Relaxed crystal structures

InSn2As (I-42d), relaxed in r2SCAN+rVV10:
{"group": "I-42d", "cell": {"a": 6.37, "c": 12.559}, "sites": [["In", "4a", 0, 0, 0], ["Sn", "8d", 0.2652, 0.25, 0.125], ["As", "4b", 0, 0, 0.5]]}

InGe2Sb (I-42d), relaxed in r2SCAN+rVV10:
{"group": "I-42d", "cell": {"a": 6.14, "c": 12.201}, "sites": [["In", "4a", 0, 0, 0], ["Ge", "8d", 0.2467, 0.25, 0.125], ["Sb", "4b", 0, 0, 0.5]]}

InSn2Bi (I-42d), relaxed in r2SCAN+rVV10:
{"group": "I-42d", "cell": {"a": 6.64, "c": 13.374}, "sites": [["In", "4a", 0, 0, 0], ["Sn", "8d", 0.2331, 0.25, 0.125], ["Bi", "4b", 0, 0, 0.5]]}

CdSn2Te (I-42d), relaxed in r2SCAN+rVV10:
{"group": "I-42d", "cell": {"a": 6.562, "c": 13.366}, "sites": [["Cd", "4a", 0, 0, 0], ["Sn", "8d", 0.2254, 0.25, 0.125], ["Te", "4b", 0, 0, 0.5]]}

InGe2Sb (I-42d), relaxed in PBEsol:
{"group": "I-42d", "cell": {"a": 6.15, "c": 12.212}, "sites": [["In", "4a", 0, 0, 0], ["Ge", "8d", 0.2461, 0.25, 0.125], ["Sb", "4b", 0, 0, 0.5]]}

InSi2Sb (I-42d), relaxed in r2SCAN+rVV10:
{"group": "I-42d", "cell": {"a": 6.021, "c": 11.967}, "sites": [["In", "4a", 0, 0, 0], ["Si", "8d", 0.2487, 0.25, 0.125], ["Sb", "4b", 0, 0, 0.5]]}
